Relaxed structures: Pnma Ir2Si(010) on R-3m B(01-12)

2 cells of Ir2Si(010) on 3 of B(01-12), with [100] along [01-1-1]; the film is strained by −4.0% and −4.3% in the plane and +4.3% along its normal. The learned potential PET-MAD placed the film on the substrate, for up to three pairs of terminations. DFT then relaxed up to 6 Å on each side of the interface, with the rest of the substrate held and the rest of the film rigid, and the same atoms of each slab alone.

The interface (180 B, 48 Ir and 24 Si atoms), relaxed in r2SCAN+rVV10:
252
Lattice="0 5.0373 0 -14.688 0 0 0 0 43.2" pbc="T T F"
B -12.238 2.429 7.108
B -7.342 2.429 7.108
B -2.446 2.429 7.108
B -13.049 3.79 7.459
B -11.43 3.792 7.455
B -8.153 3.79 7.459
B -6.534 3.792 7.455
B -3.257 3.79 7.459
B -1.638 3.792 7.455
B -13.807 2.325 8.004
B -10.674 2.328 8
B -8.911 2.325 8.004
B -5.778 2.328 8
B -4.015 2.325 8.004
B -0.882 2.328 8
B -12.24 1.377 8.447
B -7.344 1.377 8.447
B -2.448 1.377 8.447
B -12.239 4.796 8.56
B -7.343 4.796 8.56
B -2.447 4.796 8.56
B -10.777 3.833 9.048
B -5.881 3.833 9.048
B -0.985 3.833 9.048
B -13.704 3.832 9.05
B -8.808 3.832 9.05
B -3.912 3.832 9.05
B -13.105 2.267 9.676
B -11.375 2.269 9.675
B -8.209 2.267 9.676
B -6.479 2.269 9.675
B -3.313 2.267 9.676
B -1.583 2.269 9.675
B -12.241 3.778 10.058
B -7.345 3.778 10.058
B -2.449 3.778 10.058
B -9.793 4.814 10.438
B -4.897 4.814 10.438
B -0.001 4.814 10.438
B -13.814 1.282 10.826
B -10.664 1.284 10.824
B -8.918 1.282 10.826
B -5.768 1.284 10.824
B -4.022 1.282 10.826
B -0.872 1.284 10.824
B -13.245 4.736 11.472
B -11.235 4.736 11.472
B -8.349 4.736 11.472
B -6.339 4.736 11.472
B -3.453 4.736 11.472
B -1.443 4.736 11.472
B -9.792 3.766 11.92
B -4.896 3.766 11.92
B 0 3.766 11.92
B -9.792 2.107 12.06
B -4.896 2.107 12.06
B 0 2.107 12.06
B -13.245 1.138 12.509
B -11.235 1.138 12.509
B -8.349 1.138 12.509
B -6.339 1.138 12.509
B -3.453 1.138 12.509
B -1.443 1.138 12.509
B -13.817 4.613 13.169
B -10.663 4.613 13.169
B -8.921 4.613 13.169
B -5.767 4.613 13.169
B -4.025 4.613 13.169
B -0.871 4.613 13.169
B -9.792 1.101 13.54
B -4.896 1.101 13.54
B 0 1.101 13.54
B -12.24 2.114 13.95
B -7.344 2.114 13.95
B -2.448 2.114 13.95
B -13.111 3.64 14.321
B -11.369 3.64 14.321
B -8.215 3.64 14.321
B -6.473 3.64 14.321
B -3.319 3.64 14.321
B -1.577 3.64 14.321
B -13.683 2.078 14.981
B -10.797 2.078 14.981
B -8.787 2.078 14.981
B -5.901 2.078 14.981
B -3.891 2.078 14.981
B -1.005 2.078 14.981
B -12.24 1.108 15.43
B -7.344 1.108 15.43
B -2.448 1.108 15.43
B -12.24 4.487 15.57
B -7.344 4.487 15.57
B -2.448 4.487 15.57
B -13.683 3.517 16.019
B -10.797 3.517 16.019
B -8.787 3.517 16.019
B -5.901 3.517 16.019
B -3.891 3.517 16.019
B -1.005 3.517 16.019
B -13.111 1.955 16.679
B -11.369 1.955 16.679
B -8.215 1.955 16.679
B -6.473 1.955 16.679
B -3.319 1.955 16.679
B -1.577 1.955 16.679
B -12.24 3.481 17.05
B -7.344 3.481 17.05
B -2.448 3.481 17.05
B -9.792 4.494 17.459
B -4.896 4.494 17.459
B 0 4.494 17.459
B -13.817 0.982 17.831
B -10.663 0.982 17.831
B -8.921 0.982 17.831
B -5.767 0.982 17.831
B -4.025 0.982 17.831
B -0.871 0.982 17.831
B -13.245 4.457 18.491
B -11.235 4.457 18.491
B -8.349 4.457 18.491
B -6.339 4.457 18.491
B -3.453 4.457 18.491
B -1.443 4.457 18.491
B -9.792 3.488 18.94
B -4.896 3.488 18.94
B 0 3.488 18.94
B -9.792 1.828 19.08
B -4.896 1.828 19.08
B 0 1.828 19.08
B -13.241 0.855 19.516
B -11.237 0.861 19.531
B -6.347 0.854 19.536
B -3.458 0.857 19.536
B -1.44 0.857 19.524
B -8.341 0.865 19.552
B -13.817 4.336 20.149
B -10.658 4.34 20.187
B -8.92 4.336 20.216
B -5.771 4.323 20.193
B -4.03 4.326 20.189
B -0.869 4.335 20.169
B -14.681 0.82 20.545
B -9.799 0.828 20.57
B -4.908 0.817 20.572
B -12.215 1.829 20.963
B -2.437 1.816 20.952
B -7.363 1.852 21.051
B -13.117 3.344 21.253
B -1.588 3.35 21.296
B -11.4 3.379 21.316
B -3.304 3.351 21.33
B -8.211 3.388 21.422
B -6.475 3.366 21.374
B -13.695 1.806 21.918
B -0.974 1.797 21.933
B -5.879 1.776 22.048
B -3.854 1.78 22.017
B -10.806 1.811 22.053
B -8.805 1.835 22.148
B -2.394 0.83 22.451
B -12.288 0.859 22.484
B -7.344 0.87 22.522
B -12.35 4.25 22.491
B -2.409 4.217 22.558
B -7.304 4.264 22.628
B -13.829 3.313 22.866
B -0.881 3.308 22.938
B -10.883 3.302 22.979
B -5.713 3.299 23.047
B -3.908 3.277 23.001
B -8.824 3.335 23.144
B -1.424 1.72 23.648
B -13.305 1.752 23.646
B -3.184 1.765 23.643
B -6.443 1.763 23.741
B -11.443 1.768 23.756
B -8.15 1.81 23.837
B -2.318 3.232 24.028
B -12.444 3.324 23.974
B -7.044 3.41 24.137
Si -10.482 4.126 24.827
Ir -0.055 0.955 25.166
Ir -7.547 0.79 25.64
Ir -10.49 1.211 25.643
Ir -8.544 3.294 25.585
Ir -2.875 1.535 25.735
Si -5.298 1.588 25.659
Ir -0.754 3.456 25.748
Si -12.706 1.876 25.799
Ir -5.563 3.978 25.837
Si -3.031 4.274 25.812
Ir -12.644 4.243 25.903
Si -8.925 2.204 27.694
Ir -4.473 0.645 27.774
Si -1.526 2.39 27.773
Ir -11.079 3.131 27.816
Ir -3.774 3.159 27.818
Si -6.68 4.758 27.832
Si -14.084 4.879 27.792
Ir -9.041 4.933 27.781
Ir -1.732 0.045 27.876
Ir -6.533 2.406 27.884
Ir -13.81 2.502 27.877
Ir -11.807 0.62 27.97
Ir -7.47 0.856 29.899
Ir -0.099 0.912 29.898
Ir -10.156 1.56 29.922
Ir -2.849 1.579 29.93
Si -5.238 1.713 29.88
Si -12.554 1.762 29.932
Ir -8.141 3.382 29.895
Ir -0.789 3.422 29.89
Ir -5.398 4.087 29.895
Si -10.354 4.247 29.858
Si -3.01 4.263 29.88
Ir -12.747 4.091 29.965
Ir -11.791 0.634 31.986
Ir -4.447 0.634 31.986
Si -8.904 2.305 31.965
Si -1.56 2.305 31.965
Ir -13.836 2.454 31.964
Ir -6.492 2.454 31.964
Ir -11.126 3.153 31.99
Ir -3.782 3.153 31.99
Si -14.014 4.824 31.963
Si -6.67 4.824 31.963
Ir -9.083 4.974 31.966
Ir -1.739 4.974 31.966
Ir -7.467 0.87 34.028
Ir -0.124 0.87 34.028
Ir -10.139 1.578 33.995
Ir -2.795 1.578 33.995
Ir -8.106 3.389 34.029
Ir -0.762 3.389 34.029
Ir -12.778 4.098 33.995
Ir -5.434 4.098 33.995
Si -12.586 1.733 34.091
Si -5.242 1.733 34.091
Si -10.332 4.251 34.09
Si -2.989 4.251 34.09
Ir -11.785 0.684 36.08
Ir -4.441 0.684 36.08
Ir -13.889 2.456 36.072
Ir -6.545 2.456 36.072
Ir -11.128 3.202 36.078
Ir -3.784 3.202 36.078
Ir -9.028 4.969 36.072
Ir -1.684 4.969 36.072
Si -8.985 2.309 36.167
Si -1.641 2.309 36.167
Si -13.93 4.835 36.171
Si -6.586 4.835 36.171

The strained slab of Pnma Ir2Si(010) alone (48 Ir and 24 Si atoms), relaxed in r2SCAN+rVV10:
72
Lattice="0 5.0373 0 -14.688 0 0 0 0 24" pbc="T T F"
Si -12.844 1.493 6.71
Si -5.482 1.619 6.723
Si -3.029 4.009 6.705
Si -10.395 4.132 6.725
Ir -0.264 0.552 6.808
Ir -0.924 3.069 6.809
Ir -7.614 0.701 6.853
Ir -3.064 1.325 6.874
Ir -10.39 1.462 6.883
Ir -8.259 3.22 6.852
Ir -12.816 3.847 6.875
Ir -5.479 3.986 6.882
Si -1.717 2.152 8.836
Si -14.156 4.672 8.837
Ir -11.946 0.509 8.886
Ir -4.595 0.509 8.932
Si -9.049 2.186 8.854
Ir -13.983 2.324 8.94
Ir -6.625 2.355 8.934
Ir -11.277 3.027 8.929
Ir -3.926 3.028 8.886
Si -6.824 4.705 8.854
Ir -1.889 4.841 8.937
Ir -9.248 4.873 8.936
Ir -0.246 0.747 10.948
Ir -7.592 0.767 10.943
Ir -8.281 3.286 10.945
Ir -0.941 3.267 10.949
Ir -10.321 1.444 10.999
Ir -2.98 1.437 10.981
Si -12.709 1.596 10.951
Si -5.369 1.612 10.964
Ir -12.893 3.955 10.981
Ir -5.552 3.961 10.998
Si -10.504 4.13 10.965
Si -3.164 4.115 10.952
Ir -11.941 0.508 13.046
Ir -4.597 0.508 13.046
Si -9.053 2.179 13.025
Si -1.709 2.179 13.025
Ir -13.985 2.329 13.024
Ir -6.641 2.329 13.024
Ir -11.276 3.027 13.05
Ir -3.932 3.027 13.05
Si -14.163 4.698 13.022
Si -6.819 4.698 13.022
Ir -9.233 4.848 13.026
Ir -1.889 4.848 13.026
Ir -7.617 0.744 15.087
Ir -0.273 0.744 15.087
Ir -10.289 1.453 15.055
Ir -2.945 1.453 15.055
Ir -8.255 3.263 15.089
Ir -0.911 3.263 15.089
Ir -12.928 3.972 15.054
Ir -5.584 3.972 15.054
Si -10.482 4.125 15.15
Si -3.138 4.125 15.15
Si -12.736 1.607 15.151
Si -5.391 1.607 15.151
Ir -11.935 0.559 17.14
Ir -4.591 0.559 17.14
Ir -14.038 2.33 17.132
Ir -6.694 2.33 17.132
Ir -11.278 3.076 17.138
Ir -3.934 3.076 17.138
Ir -9.178 4.843 17.131
Ir -1.834 4.843 17.131
Si -9.135 2.184 17.227
Si -1.791 2.184 17.227
Si -14.079 4.71 17.231
Si -6.735 4.71 17.231
